Relaxed point defects in SnSi9 (I-4)

Each is one defect in a periodic cell, named by the atoms that it adds and removes. Nearby atoms may have rearranged, and its site needn't be the most stable one. Unless it was free, the lattice is the bulk crystal's, which may come from another functional.

One Sn vacancy (Si45Sn4, charge -2), relaxed in r2SCAN+rVV10:
49
Lattice="0 8.7521 -5.5434 8.7521 0 -5.5434 -4.3761 -4.3761 -8.315" pbc="T T T"
Si 1.71 3.489 -16.668
Si 2.493 5.326 -15.387
Si 4.318 0.109 -15.349
Si 0.833 1.923 -15.141
Si -1.103 2.791 -13.974
Si 2.6 0.902 -13.857
Sn 4.354 4.361 -13.88
Si 5.004 -2.63 -12.697
Si -1.899 0.991 -12.666
Si 1.863 -0.923 -12.555
Si -0.085 4.398 -12.529
Si 3.435 2.513 -12.333
Si 5.358 6.147 -12.337
Si -3.62 1.834 -11.284
Si -1.905 5.271 -11.272
Si 3.561 -1.689 -11.066
Sn -0.046 0.042 -11.126
Si 1.663 3.517 -11.105
Si 3.536 7.018 -11.094
Si 5.279 1.709 -11.036
Si 7.096 5.191 -11.002
Si -2.563 3.454 -9.918
Si 7.776 7.206 -9.911
Si 2.522 5.308 -9.809
Si 6.34 3.344 -9.665
Si -1.045 6.855 -9.684
Si -0.997 -1.814 -9.619
Si 4.537 -0.025 -9.582
Si 0.951 1.855 -9.58
Si -2.759 -0.825 -8.36
Si -0.908 2.674 -8.369
Si 0.799 6.102 -8.381
Si 0.83 -2.638 -8.349
Si 2.73 0.863 -8.298
Sn 4.402 4.344 -8.302
Si 6.323 -0.86 -8.071
Si 7.977 2.47 -8.082
Si -1.873 0.941 -7.064
Si 1.408 8.029 -7.057
Si 1.869 -0.941 -7.046
Si 0.014 4.364 -6.966
Si 3.648 2.422 -6.764
Si 7.854 0.446 -6.3
Si 1.793 3.471 -5.6
Sn -0.006 0.012 -5.542
Si 5.558 1.54 -5.492
Si 4.36 0.005 -4.135
Si 0.94 1.914 -4.06
Si 2.607 0.874 -2.783

One Sn vacancy (Si45Sn4, charge -4), loosely relaxed in r2SCAN+rVV10:
49
Lattice="0 8.7521 -5.5434 8.7521 0 -5.5434 -4.3761 -4.3761 -8.315" pbc="T T T"
Si 1.802 3.472 -16.717
Si 2.51 5.321 -15.407
Si 4.396 0.005 -15.289
Si 0.94 1.918 -15.142
Si 2.666 0.861 -13.877
Si -0.963 2.722 -13.944
Sn 4.38 4.387 -13.88
Si 5.129 -2.901 -12.65
Si 1.875 -0.969 -12.602
Si -1.863 0.975 -12.605
Si -0.032 4.366 -12.48
Si 3.45 2.512 -12.362
Si 5.358 6.237 -12.355
Si 3.594 -1.776 -11.182
Si -3.59 1.764 -11.188
Si -1.798 5.273 -11.153
Sn -0.005 -0.021 -11.111
Si 5.27 1.714 -11.08
Si 1.711 3.518 -11.084
Si 3.529 7.044 -11.088
Si 7.111 5.349 -11.014
Si -2.514 3.425 -9.863
Si 8.014 7.288 -9.894
Si 6.288 3.461 -9.802
Si 2.499 5.343 -9.782
Si 4.416 -0.042 -9.717
Si -0.975 -1.868 -9.589
Si 0.94 1.851 -9.591
Si -0.966 6.852 -9.573
Si 0.86 -2.676 -8.335
Si -2.742 -0.985 -8.271
Si 2.693 0.866 -8.321
Si -0.885 2.657 -8.322
Sn 4.394 4.381 -8.306
Si 6.15 -0.802 -8.243
Si 7.851 2.576 -8.241
Si 0.877 6.173 -8.244
Si -1.876 0.888 -7.072
Si 1.859 -0.939 -7.042
Si -0.012 4.401 -6.933
Si 7.253 0.751 -6.769
Si 3.478 2.498 -6.787
Si 1.49 8.011 -6.755
Si 5.345 1.637 -5.601
Sn -0.016 -0.009 -5.516
Si 1.709 3.499 -5.539
Si 4.382 0.022 -4.133
Si 0.942 1.866 -4.003
Si 2.609 0.782 -2.698

One Sn vacancy (Si45Sn4, charge +1, atomic moments summing to 0.4 μB), relaxed in r2SCAN+rVV10:
49
Lattice="0 8.7521 -5.5434 8.7521 0 -5.5434 -4.3761 -4.3761 -8.315" pbc="T T T"
Si 1.69 3.555 -16.63
Si 2.521 5.341 -15.351
Si 4.325 0.041 -15.263
Si 0.868 1.894 -15.156
Si -1.027 2.762 -13.914
Sn 4.373 4.366 -13.858
Si 2.617 0.919 -13.846
Si 1.873 -0.924 -12.589
Si -1.837 0.948 -12.641
Si -0.012 4.381 -12.509
Si 5.265 -2.508 -12.391
Si 5.326 6.206 -12.351
Si 3.436 2.53 -12.335
Si -1.754 5.216 -11.159
Si 3.51 -1.699 -11.075
Sn 0.003 0.014 -11.105
Si -3.459 1.724 -11.108
Si 5.262 1.702 -11.09
Si 1.688 3.512 -11.078
Si 7.082 5.212 -11.099
Si 3.51 7.032 -11.097
Si 6.257 3.399 -9.77
Si -2.51 3.45 -9.819
Si 2.522 5.329 -9.811
Si 4.43 0.002 -9.669
Si -0.964 6.865 -9.657
Si -0.95 -1.833 -9.607
Si 0.954 1.855 -9.583
Si 7.756 6.773 -9.483
Si 0.854 -2.648 -8.327
Si -2.7 -0.872 -8.347
Si 6.157 -0.912 -8.276
Si 2.693 0.866 -8.31
Si 7.931 2.622 -8.278
Si -0.87 2.65 -8.332
Sn 4.383 4.367 -8.322
Si 0.828 6.104 -8.335
Si 1.867 -0.934 -7.054
Si -1.858 0.924 -7.056
Si 7.179 0.782 -6.969
Si 0.047 4.352 -6.962
Si 1.587 7.945 -7.043
Si 3.561 2.468 -6.819
Sn 0.003 0 -5.553
Si 1.785 3.484 -5.583
Si 5.408 1.632 -5.528
Si 4.351 -0.001 -4.162
Si 0.956 1.89 -4.087
Si 2.617 0.897 -2.763

One Sn vacancy (Si45Sn4, charge -1, atomic moments summing to 0.4 μB), relaxed in r2SCAN+rVV10:
49
Lattice="0 8.7521 -5.5434 8.7521 0 -5.5434 -4.3761 -4.3761 -8.315" pbc="T T T"
Si 1.716 3.49 -16.668
Si 4.319 0.121 -15.361
Si 2.497 5.323 -15.393
Si 0.844 1.92 -15.146
Si -1.077 2.784 -13.951
Si 2.609 0.917 -13.857
Sn 4.357 4.361 -13.886
Si 5.033 -2.605 -12.704
Si -1.895 0.984 -12.668
Si 1.876 -0.921 -12.575
Si -0.072 4.406 -12.521
Si 3.44 2.524 -12.326
Si 5.342 6.139 -12.321
Si -3.616 1.845 -11.29
Si -1.896 5.277 -11.263
Si 3.552 -1.695 -11.074
Sn -0.045 0.032 -11.136
Si 1.661 3.521 -11.097
Si 3.516 7.014 -11.089
Si 5.278 1.711 -11.034
Si 7.082 5.173 -11.006
Si -2.56 3.459 -9.921
Si 7.768 7.18 -9.925
Si 2.517 5.31 -9.799
Si 6.338 3.337 -9.658
Si -0.984 -1.815 -9.622
Si 4.533 -0.022 -9.587
Si 0.952 1.848 -9.594
Si -2.75 -0.806 -8.381
Si -0.912 2.662 -8.38
Si 0.789 6.1 -8.362
Si 0.837 -2.64 -8.35
Si 2.716 0.855 -8.307
Sn 4.397 4.352 -8.302
Si 6.299 -0.872 -8.051
Si 7.975 2.483 -8.072
Si -1.875 0.941 -7.061
Si 1.463 8.004 -7.052
Si 1.862 -0.941 -7.049
Si 0.006 4.347 -6.971
Si 3.623 2.427 -6.787
Si 7.879 0.435 -6.273
Si 1.781 3.474 -5.599
Sn -0.004 0.02 -5.543
Si 5.501 1.559 -5.49
Si -1.034 -1.878 -4.129
Si 4.357 -0.016 -4.134
Si 0.934 1.916 -4.061
Si 2.605 0.887 -2.781

One Sn vacancy (Si45Sn4, charge -3, atomic moments summing to 0.4 μB), loosely relaxed in r2SCAN+rVV10:
49
Lattice="0 8.7521 -5.5434 8.7521 0 -5.5434 -4.3761 -4.3761 -8.315" pbc="T T T"
Si 1.729 3.489 -16.692
Si 2.498 5.326 -15.4
Si 4.328 0.075 -15.344
Si 0.861 1.921 -15.15
Si -1.065 2.776 -13.972
Si 2.615 0.89 -13.865
Sn 4.356 4.369 -13.878
Si 5.044 -2.697 -12.684
Si -1.892 0.988 -12.655
Si 1.858 -0.951 -12.591
Si -0.074 4.395 -12.516
Si 5.35 6.183 -12.353
Si 3.437 2.51 -12.34
Si -3.614 1.815 -11.257
Si -1.873 5.289 -11.234
Si 3.563 -1.703 -11.107
Sn -0.029 0.026 -11.136
Si 1.672 3.517 -11.101
Si 3.528 7.026 -11.092
Si 5.275 1.711 -11.043
Si 7.083 5.233 -11.018
Si -2.556 3.455 -9.909
Si 7.835 7.215 -9.911
Si 2.512 5.317 -9.8
Si 6.335 3.374 -9.699
Si -0.994 -1.821 -9.618
Si 4.512 -0.041 -9.613
Si 0.941 1.855 -9.585
Si -1.029 6.866 -9.641
Si 0.836 -2.645 -8.352
Si -0.91 2.671 -8.36
Si -2.762 -0.861 -8.345
Si 2.719 0.868 -8.31
Sn 4.396 4.344 -8.305
Si 0.818 6.13 -8.342
Si 6.288 -0.808 -8.088
Si 7.917 2.469 -8.097
Si -1.878 0.927 -7.066
Si 1.861 -0.935 -7.047
Si 0.002 4.377 -6.959
Si 1.43 8.032 -6.973
Si 3.606 2.436 -6.76
Si 7.83 0.446 -6.305
Si 5.532 1.536 -5.567
Si 1.763 3.476 -5.588
Sn -0.01 0.013 -5.531
Si 4.364 0.021 -4.148
Si 0.923 1.914 -4.035
Si 2.602 0.856 -2.768

One Si vacancy (Si44Sn5, charge +2), loosely relaxed in r2SCAN+rVV10:
49
Lattice="0 8.7521 -5.5434 8.7521 0 -5.5434 -4.3761 -4.3761 -8.315" pbc="T T T"
Si 1.709 3.477 -16.619
Si 2.52 5.274 -15.357
Si 4.28 0.004 -15.296
Si 0.913 1.836 -15.156
Si -0.906 2.635 -13.908
Si 2.627 0.903 -13.828
Sn 4.391 4.361 -13.844
Si 1.873 -0.959 -12.622
Si -1.85 0.889 -12.643
Si -0.022 4.33 -12.517
Si 3.421 2.54 -12.335
Si 5.323 6.221 -12.345
Si -1.819 5.122 -11.206
Si 3.413 -1.717 -11.055
Sn 0.004 0.012 -11.079
Si -3.469 1.665 -11.103
Si 5.247 1.723 -11.098
Si 1.688 3.525 -11.052
Si 7.084 5.294 -11.074
Si 3.503 7.03 -11.094
Si -2.538 3.387 -9.826
Si 6.246 3.458 -9.829
Si 2.501 5.35 -9.794
Si 4.448 -0.022 -9.709
Si -0.908 -1.926 -9.62
Si 0.944 1.854 -9.586
Si 7.879 6.967 -9.563
Si -2.582 -0.683 -8.581
Si 0.878 -2.685 -8.297
Si 2.669 0.83 -8.339
Si 7.871 2.635 -8.334
Si -0.861 2.678 -8.329
Sn 4.367 4.355 -8.336
Si 0.798 6.123 -8.335
Si 6.157 -0.882 -8.238
Sn -4.089 -3.999 -7.848
Si 1.864 -0.949 -7.058
Si -1.865 0.948 -7.055
Si 1.77 7.899 -6.996
Si 7.032 0.942 -6.925
Si 3.473 2.476 -6.854
Si 0.002 4.389 -6.945
Sn -0.007 -0.026 -5.563
Si 1.722 3.458 -5.59
Si 5.26 1.673 -5.541
Si -1.047 -1.9 -4.164
Si 4.384 -0.027 -4.162
Si 0.928 1.849 -4.076
Si 2.649 0.846 -2.801

One Si vacancy (Si44Sn5, charge +4), relaxed in r2SCAN+rVV10:
49
Lattice="0 8.7521 -5.5434 8.7521 0 -5.5434 -4.3761 -4.3761 -8.315" pbc="T T T"
Si 1.667 3.407 -16.611
Si 4.365 0.012 -15.281
Si 2.487 5.186 -15.306
Si 0.891 1.804 -15.104
Si 2.66 0.84 -13.887
Si -0.882 2.668 -13.849
Sn 4.438 4.344 -13.841
Si 1.813 -0.934 -12.616
Si -1.851 0.97 -12.576
Si 0.014 4.361 -12.482
Si 5.393 -2.433 -12.333
Si 3.368 2.455 -12.337
Si 5.295 6.201 -12.307
Si 3.355 -2.117 -11.364
Si 5.412 2.073 -11.417
Sn -0.022 -0.019 -11.082
Si -3.501 1.714 -11.096
Si 1.721 3.548 -11.071
Si -1.69 5.215 -11.097
Si 7.09 5.282 -11.082
Si 3.515 7.063 -11.052
Si -2.506 3.432 -9.838
Si 6.253 3.495 -9.792
Si 2.534 5.341 -9.81
Si -0.862 6.879 -9.655
Si -0.941 -1.861 -9.588
Si 0.925 1.874 -9.649
Si 7.814 6.908 -9.556
Si -2.679 -0.852 -8.372
Si -0.849 2.714 -8.352
Si 0.84 -2.689 -8.329
Si 7.91 2.667 -8.348
Sn 4.347 4.354 -8.319
Si 0.909 6.103 -8.288
Si 6.441 -1.017 -8.061
Si 2.311 1.003 -8.019
Si 1.912 -1.026 -7.081
Si -1.785 0.93 -7.143
Si 6.842 1.013 -7.071
Si 1.867 7.854 -7.031
Si 0.01 4.397 -6.943
Si 3.426 2.557 -6.755
Sn 0.043 0.065 -5.571
Sn 8.714 0.003 -5.526
Si 5.202 1.669 -5.521
Si 1.689 3.558 -5.513
Si 4.375 -0.01 -4.115
Si 0.971 1.882 -4.047
Si 2.666 0.885 -2.763

One Si vacancy (Si44Sn5, charge -2), loosely relaxed in r2SCAN+rVV10:
49
Lattice="0 8.7521 -5.5434 8.7521 0 -5.5434 -4.3761 -4.3761 -8.315" pbc="T T T"
Si 1.78 3.549 -16.64
Si 2.585 5.426 -15.425
Si 4.366 -0.002 -15.27
Si 0.964 1.889 -15.152
Si 2.655 0.858 -13.859
Si -0.884 2.66 -13.921
Sn 4.361 4.375 -13.87
Si -1.833 0.93 -12.6
Si 1.964 -0.966 -12.525
Si -0.088 4.386 -12.482
Si 3.42 2.518 -12.359
Si 5.326 6.24 -12.358
Si 3.829 -1.707 -11.193
Si -2.011 5.18 -11.233
Sn 0.014 -0.056 -11.068
Si -3.497 1.696 -11.098
Si 5.253 1.74 -11.084
Si 1.658 3.494 -11.098
Si 7.099 5.34 -11.075
Si 3.501 7.043 -11.099
Si -2.513 3.404 -9.806
Si 6.257 3.498 -9.841
Si 2.494 5.309 -9.832
Si 4.405 0.039 -9.67
Si -1.071 6.805 -9.692
Si 0.917 1.845 -9.573
Si 7.943 7.058 -9.633
Si -1.035 -1.864 -9.532
Si 0.784 6.052 -8.385
Si 0.849 -2.677 -8.347
Si 6.139 -0.841 -8.266
Si 2.67 0.886 -8.295
Si -0.927 2.57 -8.29
Si 7.865 2.667 -8.332
Sn 4.379 4.392 -8.325
Si -2.945 -1.127 -8.225
Sn -3.96 -3.969 -8.064
Si 1.842 -0.942 -7.055
Si -1.968 0.786 -7.073
Si 1.794 7.802 -7.08
Si -0.022 4.334 -6.954
Si 7.052 0.937 -6.95
Si 3.483 2.522 -6.793
Sn -0.052 -0.046 -5.558
Si 5.324 1.715 -5.533
Si 1.714 3.492 -5.547
Si 4.407 0.009 -4.165
Si 0.919 1.836 -4.06
Si 2.665 0.85 -2.78

One Si vacancy (Si44Sn5, charge -4), loosely relaxed in r2SCAN+rVV10:
49
Lattice="0 8.7521 -5.5434 8.7521 0 -5.5434 -4.3761 -4.3761 -8.315" pbc="T T T"
Si 1.746 3.511 -16.632
Si 2.542 5.408 -15.435
Si 4.442 -0.021 -15.194
Si 0.94 1.876 -15.12
Si 2.669 0.843 -13.855
Si -0.891 2.689 -13.877
Sn 4.375 4.378 -13.915
Sn 4.613 -3.872 -13.466
Si 1.905 -0.979 -12.551
Si -1.864 0.946 -12.587
Si 3.469 2.513 -12.371
Si -0.038 4.395 -12.439
Si 5.322 6.235 -12.377
Si 3.76 -1.871 -11.346
Si -1.921 5.333 -11.298
Sn -0.007 -0.052 -11.086
Si -3.526 1.718 -11.085
Si 5.282 1.68 -11.11
Si 1.714 3.493 -11.108
Si 7.069 5.303 -11.069
Si 3.502 7.04 -11.103
Si -2.469 3.496 -9.889
Si 4.375 -0.09 -9.797
Si 6.259 3.448 -9.829
Si 2.502 5.316 -9.811
Si -0.984 6.81 -9.653
Si 7.889 7.025 -9.651
Si 0.934 1.85 -9.597
Si -1.016 -1.835 -9.511
Si 2.696 0.849 -8.357
Si 0.859 -2.697 -8.345
Si 6.107 -0.86 -8.334
Si -0.903 2.638 -8.336
Si 7.872 2.665 -8.285
Sn 4.385 4.378 -8.316
Si 0.844 6.12 -8.309
Si -2.846 -1.162 -8.091
Si 1.845 -0.942 -7.065
Si -1.907 0.832 -7.129
Si 6.992 0.885 -6.983
Si -0.009 4.37 -6.951
Si 1.749 7.88 -6.953
Si 3.444 2.496 -6.817
Sn -0.034 -0.015 -5.554
Si 5.276 1.698 -5.567
Si 1.702 3.493 -5.543
Si 4.378 0.007 -4.151
Si 0.925 1.849 -4.03
Si 2.658 0.865 -2.729

One Si vacancy (Si44Sn5, charge +1, atomic moments summing to 0.4 μB), loosely relaxed in r2SCAN+rVV10:
49
Lattice="0 8.7521 -5.5434 8.7521 0 -5.5434 -4.3761 -4.3761 -8.315" pbc="T T T"
Si 1.732 3.495 -16.641
Si 4.33 0.015 -15.313
Si 2.508 5.288 -15.347
Si 0.932 1.85 -15.169
Si 2.656 0.899 -13.86
Si -0.893 2.648 -13.909
Sn 4.39 4.36 -13.846
Si 1.879 -0.939 -12.632
Si -1.841 0.902 -12.646
Si -0.021 4.335 -12.498
Si 5.327 6.227 -12.351
Si 3.423 2.53 -12.337
Si -1.815 5.116 -11.168
Sn 0.008 -0.007 -11.088
Si -3.478 1.686 -11.122
Si 5.258 1.715 -11.108
Si 7.105 5.338 -11.075
Si 3.502 7.031 -11.098
Si 3.409 -1.713 -11.046
Si 1.688 3.519 -11.045
Si 6.252 3.479 -9.852
Si -2.525 3.37 -9.81
Si 2.502 5.351 -9.787
Si 4.442 -0.014 -9.704
Si -1.031 6.844 -9.684
Si -0.933 -1.893 -9.629
Si 0.932 1.843 -9.584
Si 7.935 7.068 -9.61
Si -2.77 -1.007 -8.432
Si 0.847 -2.682 -8.301
Si 2.661 0.829 -8.332
Si -0.902 2.588 -8.3
Si 7.866 2.667 -8.348
Sn 4.377 4.36 -8.339
Si 0.799 6.116 -8.313
Si 6.162 -0.868 -8.239
Sn -3.992 -3.777 -7.86
Si 1.85 -0.953 -7.053
Si -1.931 0.803 -7.079
Si -0.015 4.351 -6.951
Si 1.781 7.915 -6.992
Si 7.048 0.962 -6.943
Si 3.473 2.482 -6.854
Sn -0.028 -0.029 -5.56
Si 5.276 1.686 -5.551
Si 1.72 3.465 -5.588
Si 4.393 -0.018 -4.175
Si 0.924 1.85 -4.08
Si 2.661 0.853 -2.809

One Si vacancy (Si44Sn5, charge -1, atomic moments summing to 0.4 μB), relaxed in r2SCAN+rVV10:
49
Lattice="0 8.7521 -5.5434 8.7521 0 -5.5434 -4.3761 -4.3761 -8.315" pbc="T T T"
Si 1.734 3.496 -16.634
Si 4.351 0.025 -15.32
Si 2.49 5.311 -15.338
Si 0.934 1.848 -15.154
Si 2.665 0.875 -13.866
Si -0.893 2.659 -13.91
Sn 4.385 4.357 -13.859
Si 1.872 -0.942 -12.6
Si -1.854 0.92 -12.631
Si -0.024 4.334 -12.469
Si 5.334 6.233 -12.361
Si 3.436 2.514 -12.344
Si -1.85 5.125 -11.189
Si 3.501 -1.809 -11.13
Sn 0.008 -0.003 -11.111
Si -3.498 1.712 -11.129
Si 5.262 1.695 -11.11
Si 1.702 3.509 -11.055
Si 7.111 5.365 -11.071
Si 3.508 7.03 -11.104
Si 6.254 3.482 -9.863
Si -2.501 3.376 -9.803
Si 2.501 5.347 -9.785
Si 4.422 -0.055 -9.724
Si -1.028 6.817 -9.666
Si -0.939 -1.868 -9.64
Si 0.931 1.839 -9.581
Si 7.949 7.13 -9.623
Si -2.808 -1.08 -8.435
Si 7.854 2.675 -8.351
Si 0.826 -2.691 -8.304
Si 6.157 -0.851 -8.256
Si 2.673 0.823 -8.344
Si -0.91 2.561 -8.291
Sn 4.379 4.358 -8.335
Si 0.805 6.124 -8.303
Sn -3.966 -3.631 -7.785
Si 1.844 -0.958 -7.054
Si -1.943 0.755 -7.087
Si 1.766 7.937 -6.963
Si 7.066 0.961 -6.936
Si -0.021 4.346 -6.947
Si 3.461 2.479 -6.846
Sn -0.037 -0.049 -5.557
Si 5.283 1.695 -5.566
Si 1.712 3.472 -5.578
Si 4.396 -0.011 -4.178
Si 0.914 1.845 -4.074
Si 2.66 0.851 -2.807

One Si vacancy (Si44Sn5, charge -3, atomic moments summing to 0.4 μB), loosely relaxed in r2SCAN+rVV10:
49
Lattice="0 8.7521 -5.5434 8.7521 0 -5.5434 -4.3761 -4.3761 -8.315" pbc="T T T"
Si 1.764 3.531 -16.636
Si 2.563 5.42 -15.431
Si 4.399 -0.007 -15.239
Si 0.954 1.882 -15.139
Si 2.661 0.849 -13.855
Si -0.887 2.675 -13.901
Sn 4.363 4.375 -13.89
Si -1.845 0.938 -12.595
Si 1.939 -0.976 -12.537
Si -0.066 4.39 -12.462
Si 3.443 2.514 -12.362
Si 5.323 6.236 -12.368
Si 3.805 -1.79 -11.268
Si -1.966 5.246 -11.253
Sn 0.006 -0.056 -11.078
Si -3.51 1.707 -11.094
Si 5.267 1.71 -11.093
Si 1.682 3.491 -11.104
Si 7.087 5.324 -11.072
Si 3.5 7.041 -11.101
Si -2.494 3.445 -9.84
Si 6.258 3.476 -9.837
Si 2.496 5.311 -9.824
Si 4.391 -0.029 -9.732
Si -1.029 6.806 -9.673
Si 0.926 1.845 -9.583
Si 7.917 7.043 -9.642
Si -1.028 -1.848 -9.521
Si 0.852 -2.687 -8.346
Si 6.124 -0.851 -8.298
Si 2.685 0.867 -8.325
Si -0.913 2.603 -8.31
Si 7.868 2.666 -8.312
Sn 4.38 4.385 -8.323
Si 0.814 6.086 -8.349
Si -2.899 -1.125 -8.167
Sn -4.046 -3.92 -7.996
Si 1.843 -0.942 -7.061
Si -1.935 0.815 -7.098
Si 7.022 0.911 -6.968
Si -0.014 4.353 -6.955
Si 1.768 7.839 -7.017
Si 3.464 2.509 -6.805
Sn -0.043 -0.032 -5.554
Si 5.301 1.705 -5.55
Si 1.708 3.494 -5.545
Si 4.392 0.008 -4.157
Si 0.923 1.842 -4.046
Si 2.66 0.857 -2.752

One interstitial Sn atom (Si45Sn6, charge +2), loosely relaxed in r2SCAN+rVV10:
51
Lattice="0 8.7521 -5.5434 8.7521 0 -5.5434 -4.3761 -4.3761 -8.315" pbc="T T T"
Si 1.704 3.575 -16.638
Si 2.468 5.357 -15.317
Si 4.328 0.013 -15.243
Si 1.004 1.879 -15.187
Si -0.801 2.669 -13.884
Si 2.675 0.927 -13.841
Sn 4.351 4.439 -13.842
Si 1.801 -0.862 -12.629
Si -1.855 0.945 -12.585
Si -2.661 3.586 -12.472
Si 3.462 2.56 -12.351
Si 0.073 4.393 -12.433
Sn 5.26 -2.392 -12.329
Si 5.297 6.293 -12.346
Sn 0.01 0.058 -11.082
Si -3.528 1.713 -11.059
Si 5.253 1.74 -11.101
Si 7.022 5.295 -11.096
Si 3.49 7.086 -11.091
Si 3.283 -1.578 -10.989
Si 1.759 3.523 -11.045
Si -1.572 5.261 -10.938
Si 6.21 3.491 -9.84
Si 2.527 5.37 -9.81
Si 4.324 0.079 -9.702
Si -2.516 3.453 -9.729
Si -0.905 -1.81 -9.605
Si 0.941 1.902 -9.569
Si 7.798 6.944 -9.598
Si -2.587 -0.705 -8.442
Si 7.846 2.716 -8.355
Si 0.847 -2.621 -8.283
Si 6.007 -0.855 -8.35
Si 2.65 0.936 -8.282
Si -0.837 2.71 -8.282
Sn 4.361 4.403 -8.317
Si 0.9 6.128 -8.292
Si 6.687 1.05 -7.17
Si 1.86 -0.889 -7.039
Si -1.836 1.002 -7.041
Si 1.874 7.863 -7.039
Si -0.011 4.444 -6.923
Si 3.388 2.59 -6.796
Sn 8.527 0.048 -5.763
Sn 0.007 0.043 -5.552
Si 5.174 1.776 -5.535
Si 1.66 3.529 -5.527
Si 4.355 0.038 -4.162
Si -0.892 -1.737 -3.967
Si 0.918 1.89 -4.024
Si 2.66 0.927 -2.758

One interstitial Sn atom (Si45Sn6, charge -2), loosely relaxed in r2SCAN+rVV10:
51
Lattice="0 8.7521 -5.5434 8.7521 0 -5.5434 -4.3761 -4.3761 -8.315" pbc="T T T"
Si 1.564 3.477 -16.53
Si 2.515 5.28 -15.33
Si 4.424 -0.016 -15.238
Si 0.997 1.778 -15.036
Si 2.768 0.82 -13.823
Si -0.781 2.647 -13.841
Sn 4.372 4.354 -13.824
Sn 3.882 -4.035 -13.538
Si 1.894 -0.954 -12.571
Si -1.884 0.951 -12.603
Si 0.036 4.349 -12.44
Si 5.34 -2.436 -12.251
Si 3.457 2.479 -12.325
Si 5.273 6.249 -12.333
Sn 0.001 -0.028 -11.085
Si -3.534 1.717 -11.1
Si 5.248 1.667 -11.063
Si 1.726 3.444 -11.057
Si -1.697 5.202 -11.069
Si 6.999 5.27 -11.079
Si 3.49 -1.7 -11.022
Si 3.492 7.081 -11.045
Si -2.537 3.407 -9.801
Si 6.214 3.436 -9.838
Si 2.561 5.301 -9.798
Si 4.337 0.009 -9.646
Si 0.925 1.824 -9.57
Si -0.954 6.871 -9.587
Si -0.888 -1.868 -9.524
Si 7.661 6.884 -9.465
Si 0.828 5.992 -8.386
Si 0.9 -2.697 -8.268
Si -2.655 -0.912 -8.303
Si 6.072 -0.897 -8.3
Si 2.64 0.89 -8.259
Si -0.918 2.577 -8.313
Si 7.878 2.708 -8.342
Sn 4.391 4.337 -8.274
Si 2.874 7.449 -7.851
Si 6.789 1.021 -7.142
Si 1.855 -0.936 -7.017
Si -1.888 0.88 -7.03
Si -0.087 4.335 -6.958
Si 3.368 2.53 -6.752
Sn 0.956 7.014 -5.966
Si 5.239 1.768 -5.576
Sn -0.014 -0.013 -5.519
Si 1.633 3.517 -5.528
Si 4.384 0.078 -4.172
Si 0.921 1.855 -4.014
Si 2.7 0.953 -2.76

One interstitial Sn atom (Si45Sn6, charge -1, atomic moments summing to 0.3 μB), loosely relaxed in r2SCAN+rVV10:
51
Lattice="0 8.7521 -5.5434 8.7521 0 -5.5434 -4.3761 -4.3761 -8.315" pbc="T T T"
Si 1.583 3.487 -16.532
Si 2.515 5.291 -15.323
Si 4.41 -0.02 -15.231
Si 0.984 1.785 -15.063
Si 2.745 0.83 -13.827
Si -0.77 2.638 -13.817
Sn 4.372 4.361 -13.824
Sn 3.926 -4.056 -13.548
Si 1.885 -0.95 -12.571
Si -1.893 0.939 -12.582
Si 0.029 4.369 -12.443
Si 3.454 2.485 -12.334
Si 5.283 6.248 -12.335
Si 5.338 -2.433 -12.249
Sn 0.005 -0.022 -11.077
Si -3.54 1.716 -11.076
Si 5.242 1.676 -11.065
Si 1.722 3.447 -11.072
Si -1.706 5.211 -11.064
Si 6.997 5.264 -11.068
Si 3.502 7.081 -11.057
Si 3.489 -1.696 -11.021
Si -2.539 3.415 -9.796
Si 6.216 3.429 -9.827
Si 2.574 5.29 -9.828
Si 4.34 0.015 -9.645
Si 0.925 1.839 -9.568
Si -0.957 6.885 -9.589
Si -0.901 -1.865 -9.533
Si 7.673 6.888 -9.457
Si 0.833 5.968 -8.426
Si 0.896 -2.676 -8.273
Si -2.656 -0.908 -8.3
Si 6.073 -0.892 -8.297
Si 2.64 0.896 -8.262
Si -0.916 2.589 -8.312
Si 7.876 2.695 -8.334
Sn 4.385 4.336 -8.282
Si 2.861 7.428 -7.833
Si 6.795 1.013 -7.121
Si 1.857 -0.928 -7.017
Si -1.887 0.892 -7.03
Si -0.078 4.334 -6.943
Si 3.373 2.531 -6.757
Sn 0.963 6.961 -5.989
Si 5.233 1.766 -5.57
Sn -0.015 -0.009 -5.527
Si 1.64 3.504 -5.521
Si 4.384 0.075 -4.167
Si 0.913 1.846 -4.012
Si 2.689 0.944 -2.765

One interstitial Si atom (Si46Sn5, charge -2), relaxed in r2SCAN+rVV10:
51
Lattice="0 8.7521 -5.5434 8.7521 0 -5.5434 -4.3761 -4.3761 -8.315" pbc="T T T"
Si 1.669 3.416 -16.672
Si 2.484 5.134 -15.315
Si 4.429 -0.048 -15.245
Si 0.941 1.812 -15.138
Si 2.701 0.837 -13.866
Si -0.874 2.64 -13.89
Sn 4.429 4.309 -13.867
Si 1.899 -0.977 -12.621
Si -1.916 0.964 -12.612
Si 0.02 4.288 -12.45
Si 3.494 2.449 -12.353
Si 5.365 6.199 -12.378
Si 4.206 -0.848 -12.016
Sn 0.011 0.027 -11.16
Si 5.33 1.64 -11.118
Si -3.513 1.688 -11.092
Si 1.767 3.453 -11.104
Si -1.642 5.162 -11.058
Si 7.105 5.255 -11.103
Si 3.538 6.997 -11.136
Si 2.54 -1.396 -10.246
Si 6.296 3.441 -9.87
Si -2.483 3.37 -9.809
Si 2.581 5.265 -9.847
Si -0.808 -1.887 -9.669
Si 4.463 -0.03 -9.698
Si 0.988 1.838 -9.584
Si -0.87 6.856 -9.613
Si 7.824 6.874 -9.584
Si -2.528 -0.93 -8.417
Si 7.911 2.66 -8.351
Si 0.94 6.052 -8.355
Si 0.879 -2.788 -8.3
Si 6.153 -0.935 -8.332
Si 2.718 0.829 -8.334
Si -0.819 2.634 -8.327
Sn 4.428 4.321 -8.331
Si 1.914 -1.011 -7.122
Si -1.779 0.882 -7.088
Si 6.923 0.925 -7.085
Si 1.881 7.799 -7.083
Si 0.049 4.362 -6.955
Si -3.223 -2.607 -6.932
Si 3.452 2.517 -6.807
Sn 0.083 -0.043 -5.58
Si 5.275 1.669 -5.575
Sn 0.012 8.706 -5.566
Si 1.726 3.495 -5.537
Si 4.383 -0.033 -4.208
Si 0.967 1.837 -4.058
Si 2.699 0.856 -2.806
